Relaxed structures: F-43m BeS(111)B on Fd-3m Si(111)

4 cells of BeS(111)B on 3 of Si(111), with [1-10] along [1-21]; the film is strained by −3.3% and −3.3% in the plane and +1.3% along its normal. The learned potential PET-MAD placed the film on the substrate, for up to three pairs of terminations. DFT then relaxed up to 6 Å on each side of the interface, with the rest of the substrate held and the rest of the film rigid, and the same atoms of each slab alone.

The interface (32 Be, 3 H, 32 S and 48 Si atoms), relaxed in r2SCAN+rVV10:
115
Lattice="0 6.6516 0 -5.7604 -3.3258 0 0 0 60.48" pbc="T T F"
H -3.829 0.006 6.711
H -5.749 3.332 6.711
H -1.909 3.332 6.711
Si -3.832 0.004 8.205
Si -5.752 3.33 8.205
Si -1.911 3.33 8.205
Si -5.753 1.111 8.961
Si -1.913 1.111 8.961
Si -3.833 4.437 8.961
Si -5.751 1.112 11.31
Si -1.911 1.112 11.31
Si -3.831 4.438 11.31
Si -5.751 -1.106 12.089
Si -3.831 2.22 12.089
Si -1.911 5.546 12.089
Si -1.92 -1.109 14.436
Si -3.84 2.217 14.436
Si 0 2.217 14.436
Si -3.84 0 15.22
Si 0 0 15.22
Si -1.92 3.326 15.22
Si -3.84 0 17.572
Si 0 0 17.572
Si -1.92 3.326 17.572
Si -3.84 -2.217 18.356
Si -1.92 1.109 18.356
Si 0 4.434 18.356
Si -3.84 -2.217 20.707
Si -1.92 1.109 20.707
Si 0 4.434 20.707
Si -1.92 -1.109 21.491
Si -3.84 2.217 21.491
Si 0 2.217 21.491
Si -1.92 -1.109 23.843
Si -3.84 2.217 23.843
Si 0 2.217 23.843
Si -3.84 0 24.627
Si 0 0 24.627
Si -1.92 3.326 24.627
Si -3.854 0.013 26.982
Si -5.739 3.324 26.982
Si -1.931 3.301 26.982
Si -3.822 -2.188 27.76
Si -1.902 1.069 27.759
Si -0.041 4.43 27.757
Si -3.848 -2.2 30.124
Si -1.894 1.091 30.123
Si -0.022 4.407 30.12
Si -3.842 2.207 30.673
Si -0.001 2.209 30.86
Si -1.922 5.532 30.986
Be -3.839 2.199 32.776
S -1.919 5.525 33.423
S -4.766 0.59 33.806
S -1.983 2.199 33.806
S -4.769 3.804 33.807
Be -3.796 -1.129 34.394
Be -0.981 0.498 34.395
Be -0.98 3.898 34.393
Be -3.839 2.198 34.843
S -3.817 -1.129 36.554
S -0.97 0.515 36.555
S -0.97 3.879 36.554
S -3.839 2.197 36.809
Be -5.759 -1.129 37.301
Be -2.857 0.496 37.377
Be -2.857 3.897 37.377
Be -0.042 5.523 37.377
S -5.758 -1.129 39.461
S -2.878 0.534 39.461
S -5.758 2.197 39.461
S -2.878 3.86 39.461
Be -4.798 0.534 40.201
Be -1.918 2.197 40.201
Be -4.798 3.86 40.201
Be -1.918 5.522 40.201
S -4.798 0.534 42.307
S -1.918 2.197 42.307
S -4.798 3.86 42.307
S -1.918 5.523 42.307
Be -3.838 -1.129 43.047
Be -0.958 0.534 43.047
Be -3.838 2.197 43.047
Be -0.958 3.86 43.047
S -3.838 -1.129 45.153
S -0.958 0.534 45.153
S -3.838 2.197 45.153
S -0.958 3.86 45.153
Be -5.758 -1.129 45.893
Be -2.878 0.534 45.893
Be -5.758 2.197 45.893
Be -2.878 3.86 45.893
S -5.758 -1.129 47.999
S -2.878 0.534 47.999
S -5.758 2.197 47.999
S -2.878 3.86 47.999
Be -4.798 0.534 48.74
Be -1.918 2.197 48.74
Be -4.798 3.86 48.74
Be -1.918 5.522 48.74
S -4.794 0.532 50.833
S -1.924 2.189 50.833
S -4.801 3.857 50.842
S -1.924 5.527 50.833
Be -0.96 3.858 51.507
Be -3.839 -1.127 51.607
Be -0.967 0.532 51.608
Be -3.837 2.189 51.608
S -3.784 -1.026 53.707
S -1.08 0.534 53.709
S -3.783 2.098 53.709
S -0.96 3.86 53.682
Be -5.71 -1.221 53.806
Be -5.709 2.29 53.806
Be -2.987 3.863 53.804

The strained slab of F-43m BeS(111)B alone (32 Be and 32 S atoms), relaxed in r2SCAN+rVV10:
64
Lattice="0 6.6516 0 -5.7604 -3.3258 0 0 0 33.6" pbc="T T F"
Be -2.877 3.85 6.524
S -4.797 0.525 6.971
S -1.923 2.198 6.981
S -4.785 3.851 6.981
S -1.923 5.503 6.98
Be -3.889 -1.048 7.829
Be -0.957 0.524 7.782
Be -3.889 2.097 7.83
Be -0.853 3.85 7.829
S -3.837 -1.136 9.915
S -0.956 0.526 9.869
S -3.837 2.189 9.915
S -0.956 3.852 9.915
Be -5.755 -1.134 10.643
Be -2.88 0.526 10.643
Be -5.755 2.186 10.643
Be -2.877 3.852 10.645
S -5.756 -1.135 12.741
S -2.876 0.528 12.741
S -5.756 2.191 12.741
S -2.876 3.854 12.741
Be -4.796 0.528 13.481
Be -1.916 2.191 13.481
Be -4.796 3.854 13.481
Be -1.916 5.517 13.481
S -4.796 0.528 15.587
S -1.916 2.191 15.587
S -4.796 3.854 15.587
S -1.916 5.517 15.587
Be -3.836 -1.135 16.327
Be -0.956 0.528 16.327
Be -3.836 2.191 16.327
Be -0.956 3.854 16.327
S -3.836 -1.135 18.433
S -0.956 0.528 18.433
S -3.836 2.191 18.433
S -0.956 3.854 18.433
Be -5.756 -1.135 19.173
Be -2.876 0.528 19.173
Be -5.756 2.191 19.173
Be -2.876 3.854 19.173
S -5.756 -1.135 21.279
S -2.876 0.528 21.279
S -5.756 2.191 21.279
S -2.876 3.854 21.279
Be -4.796 0.528 22.02
Be -1.916 2.191 22.02
Be -4.796 3.854 22.02
Be -1.916 5.517 22.02
S -4.791 0.527 24.113
S -1.921 2.184 24.113
S -4.798 3.852 24.122
S -1.922 5.522 24.113
Be -0.958 3.853 24.786
Be -3.836 -1.132 24.887
Be -0.964 0.526 24.888
Be -3.835 2.183 24.888
S -3.781 -1.032 26.987
S -1.078 0.528 26.989
S -3.781 2.093 26.989
S -0.957 3.855 26.962
Be -5.707 -1.226 27.086
Be -5.707 2.285 27.086
Be -2.984 3.857 27.084

The interface (32 Be, 3 H, 32 S and 48 Si atoms), relaxed in r2SCAN+rVV10:
115
Lattice="0 6.6516 0 -5.7604 -3.3258 0 0 0 61.44" pbc="T T F"
H -3.829 0.006 6.516
H -5.749 3.332 6.516
H -1.909 3.332 6.516
Si -3.832 0.004 8.01
Si -5.752 3.33 8.01
Si -1.911 3.33 8.01
Si -5.753 1.111 8.766
Si -1.913 1.111 8.766
Si -3.833 4.437 8.766
Si -5.751 1.112 11.115
Si -1.911 1.112 11.115
Si -3.831 4.438 11.115
Si -5.751 -1.106 11.894
Si -3.831 2.22 11.894
Si -1.911 5.546 11.894
Si -1.92 -1.109 14.241
Si -3.84 2.217 14.241
Si 0 2.217 14.241
Si -3.84 0 15.025
Si 0 0 15.025
Si -1.92 3.326 15.025
Si -3.84 0 17.377
Si 0 0 17.377
Si -1.92 3.326 17.377
Si -3.84 -2.217 18.16
Si -1.92 1.109 18.16
Si 0 4.434 18.16
Si -3.84 -2.217 20.512
Si -1.92 1.109 20.512
Si 0 4.434 20.512
Si -1.92 -1.109 21.296
Si -3.84 2.217 21.296
Si 0 2.217 21.296
Si -1.92 -1.109 23.648
Si -3.84 2.217 23.648
Si 0 2.217 23.648
Si -3.84 0 24.432
Si 0 0 24.432
Si -1.92 3.326 24.432
Si -3.854 -0.008 26.79
Si -1.942 3.34 26.762
Si -0.002 6.649 26.797
Si -1.935 1.133 27.519
Si -3.841 4.429 27.611
Si -0.025 4.418 27.561
Si -1.826 1.162 29.848
Si -0.005 4.307 29.915
Si -3.838 4.429 29.993
Si -1.867 -1.04 30.59
Si -3.858 2.136 30.561
Si -5.696 -1.187 30.925
S -1.764 -0.16 32.762
S -4.561 1.698 32.814
S -1.834 3.382 32.825
Be -0.705 1.712 33.118
Be -3.603 0.053 33.589
Be -0.769 4.901 33.599
Be -3.517 3.128 33.776
S -0.682 1.588 35.476
S -3.594 -0.064 35.629
S -0.697 4.925 35.665
S -3.599 3.266 35.752
Be -5.529 -0.104 36.358
Be -2.564 1.584 36.356
Be -5.547 3.294 36.383
Be -2.613 4.941 36.391
S -5.507 -0.063 38.473
S -2.627 1.599 38.473
S -5.507 3.262 38.473
S -2.627 4.925 38.473
Be -4.546 -1.726 39.214
Be -1.666 -0.063 39.214
Be -4.546 1.599 39.214
Be -1.666 3.262 39.214
S -4.547 -1.726 41.319
S -1.667 -0.063 41.319
S -4.547 1.599 41.319
S -1.667 3.262 41.319
Be -3.586 -0.064 42.06
Be -0.706 1.599 42.06
Be -3.586 3.262 42.06
Be -0.706 4.925 42.06
S -3.587 -0.063 44.166
S -0.706 1.599 44.166
S -3.587 3.262 44.166
S -0.706 4.925 44.166
Be -5.506 -0.063 44.906
Be -2.626 1.599 44.906
Be -5.506 3.262 44.906
Be -2.626 4.925 44.906
S -5.507 -0.063 47.012
S -2.627 1.599 47.012
S -5.507 3.262 47.012
S -2.627 4.925 47.012
Be -4.546 -1.726 47.752
Be -1.666 -0.063 47.752
Be -4.546 1.599 47.752
Be -1.666 3.262 47.752
S -1.668 3.262 49.805
S -4.525 -1.687 49.867
S -1.715 -0.066 49.869
S -4.527 1.56 49.869
Be -0.707 1.596 50.497
Be -3.59 3.262 50.5
Be -0.708 4.925 50.501
Be -3.59 -0.063 50.826
S -0.715 1.61 52.562
S -3.575 3.261 52.564
S -0.716 4.912 52.566
Be -5.508 3.26 52.818
S -3.591 -0.064 53.209
Be -2.497 1.828 53.591
Be -0.018 3.26 53.593
Be -2.499 4.696 53.593
S -1.675 3.259 54.989

The strained slab of F-43m BeS(111)B alone (32 Be and 32 S atoms), relaxed in r2SCAN+rVV10:
64
Lattice="0 6.6516 0 -5.7604 -3.3258 0 0 0 35.84" pbc="T T F"
S -1.663 -0.093 6.78
S -4.585 1.593 6.78
S -1.664 3.281 6.78
Be -0.717 4.92 7.614
Be -3.401 0.272 7.66
Be -1.111 1.594 7.66
Be -3.401 2.916 7.66
S -3.606 -0.083 9.693
S -0.698 1.596 9.692
S -3.606 3.274 9.692
S -0.716 4.922 9.72
Be -5.526 -0.05 10.441
Be -2.636 1.596 10.445
Be -5.526 3.242 10.441
Be -2.617 4.921 10.441
S -5.515 -0.065 12.539
S -2.635 1.598 12.539
S -5.515 3.261 12.539
S -2.635 4.924 12.539
Be -4.555 -1.728 13.279
Be -1.675 -0.065 13.279
Be -4.555 1.598 13.279
Be -1.675 3.261 13.279
S -4.555 -1.728 15.385
S -1.675 -0.065 15.385
S -4.555 1.598 15.385
S -1.675 3.261 15.385
Be -3.595 -0.065 16.125
Be -0.715 1.598 16.125
Be -3.595 3.261 16.125
Be -0.715 4.923 16.125
S -3.595 -0.065 18.231
S -0.715 1.598 18.231
S -3.595 3.261 18.231
S -0.715 4.924 18.231
Be -5.515 -0.065 18.971
Be -2.635 1.598 18.971
Be -5.515 3.261 18.971
Be -2.635 4.923 18.971
S -5.515 -0.065 21.077
S -2.635 1.598 21.077
S -5.515 3.261 21.077
S -2.635 4.924 21.077
Be -4.555 -1.728 21.818
Be -1.675 -0.065 21.818
Be -4.555 1.598 21.818
Be -1.675 3.261 21.818
S -4.533 -1.689 23.933
S -1.724 -0.068 23.935
S -4.536 1.559 23.935
S -1.676 3.26 23.87
Be -0.716 1.594 24.563
Be -3.599 3.26 24.566
Be -0.717 4.923 24.567
Be -3.599 -0.065 24.891
S -0.724 1.608 26.628
S -3.584 3.259 26.63
S -0.725 4.91 26.631
Be -5.517 3.258 26.884
S -3.599 -0.066 27.275
Be -2.505 1.827 27.656
Be -0.027 3.258 27.658
Be -2.508 4.694 27.658
S -1.683 3.257 29.055
